Relaxed surfaces of Zr2Co2Zn (Immm)

Miller indices refer to the conventional cell with roughly a = 4.1 Å, b = 5.2 Å, c = 7.5 Å. A slab's termination, or an adsorbate's site, needn't be the most stable one. Unless it was free, the lattice is the bulk crystal's, which may come from another functional.

A (112) slab with NH added as an adsorbate (Co12HNZn6Zr12), relaxed in RPBE with the first 16 atoms held:
32
Lattice="6.6921 0 0 -1.6141 9.9168 0 0 0 21.0044" pbc="T T F"
Co 1.825 0.08 6.621
Zr 3.925 1.698 6.616
Zn 5.315 4.535 6.605
Co 1.018 5.038 6.621
Zr 3.118 6.656 6.616
Zn 4.508 9.493 6.605
Zr 0.685 2.248 7.21
Zr -0.122 7.206 7.21
Co 3 4.062 7.377
Co 2.193 9.021 7.377
Co 5.237 2.847 8.566
Co 4.43 7.806 8.566
Zr 0.809 4.708 9.107
Zr 0.002 9.666 9.107
Zn 2.884 2.473 9.252
Zn 2.077 7.432 9.252
Zr 4.977 0.277 9.376
Zr 4.143 5.16 9.471
Co 0.495 2.062 9.85
Co -0.282 7.049 9.9
Co 2.734 0.813 11.077
Co 1.942 5.931 11.128
Zr 4.268 7.682 11.267
Zr 4.973 2.604 11.576
Zn -0.404 5.332 11.794
Zn 0.422 0.444 11.901
Zr 1.816 3.172 11.947
Zr 0.994 8.175 11.9
Co 3.111 9.828 11.868
Co 3.821 5.029 12.019
N 3.647 3.404 13.058
H 3.794 3.409 14.075

A (112) slab with NH added as an adsorbate (Co12HNZn6Zr12), relaxed in RPBE with the first 16 atoms held:
32
Lattice="6.6921 0 0 -1.6141 9.9168 0 0 0 21.0044" pbc="T T F"
Co 1.825 0.08 6.621
Zr 3.925 1.698 6.616
Zn 5.315 4.535 6.605
Co 1.018 5.038 6.621
Zr 3.118 6.656 6.616
Zn 4.508 9.493 6.605
Zr 0.685 2.248 7.21
Zr -0.122 7.206 7.21
Co 3 4.062 7.377
Co 2.193 9.021 7.377
Co 5.237 2.847 8.566
Co 4.43 7.806 8.566
Zr 0.809 4.708 9.107
Zr 0.002 9.666 9.107
Zn 2.884 2.473 9.252
Zn 2.077 7.432 9.252
Zr 4.974 0.213 9.412
Zr 4.157 5.223 9.426
Co 0.526 2.08 9.91
Co -0.335 7.043 9.887
Co 2.75 0.926 11.109
Co 1.965 5.788 11.125
Zr 5.073 2.687 11.277
Zr 4.377 7.692 11.564
Zn 0.429 0.487 11.948
Zr 1.816 3.226 11.893
Co 3.918 4.855 11.887
Zn -0.359 5.303 11.854
Zr 0.927 8.201 11.921
Co 3.053 9.878 11.874
N -0.862 8.308 13.006
H -1.08 8.502 13.989

A (112) slab with NH2 added as an adsorbate (Co12H2NZn6Zr12), relaxed in RPBE with the first 16 atoms held:
33
Lattice="6.6921 0 0 -1.6141 9.9168 0 0 0 21.0044" pbc="T T F"
Co 1.825 0.08 6.621
Zr 3.925 1.698 6.616
Zn 5.315 4.535 6.605
Co 1.018 5.038 6.621
Zr 3.118 6.656 6.616
Zn 4.508 9.493 6.605
Zr 0.685 2.248 7.21
Zr -0.122 7.206 7.21
Co 3 4.062 7.377
Co 2.193 9.021 7.377
Co 5.237 2.847 8.566
Co 4.43 7.806 8.566
Zr 0.809 4.708 9.107
Zr 0.002 9.666 9.107
Zn 2.884 2.473 9.252
Zn 2.077 7.432 9.252
Zr 4.965 0.203 9.404
Zr 4.161 5.234 9.425
Co 0.532 2.136 9.878
Co -0.342 7.04 9.915
Co 2.729 0.865 11.124
Co 1.961 5.832 11.137
Zr 5.033 2.657 11.269
Zr 4.349 7.658 11.597
Zn 0.366 0.523 11.792
Zn -0.371 5.219 11.776
Zr 1.807 3.214 11.886
Co 3.899 4.819 11.881
Co 3.067 9.803 11.869
Zr 0.926 8.119 11.956
N -0.791 7.796 13.382
H -0.795 6.929 13.931
H -1.036 8.55 14.029
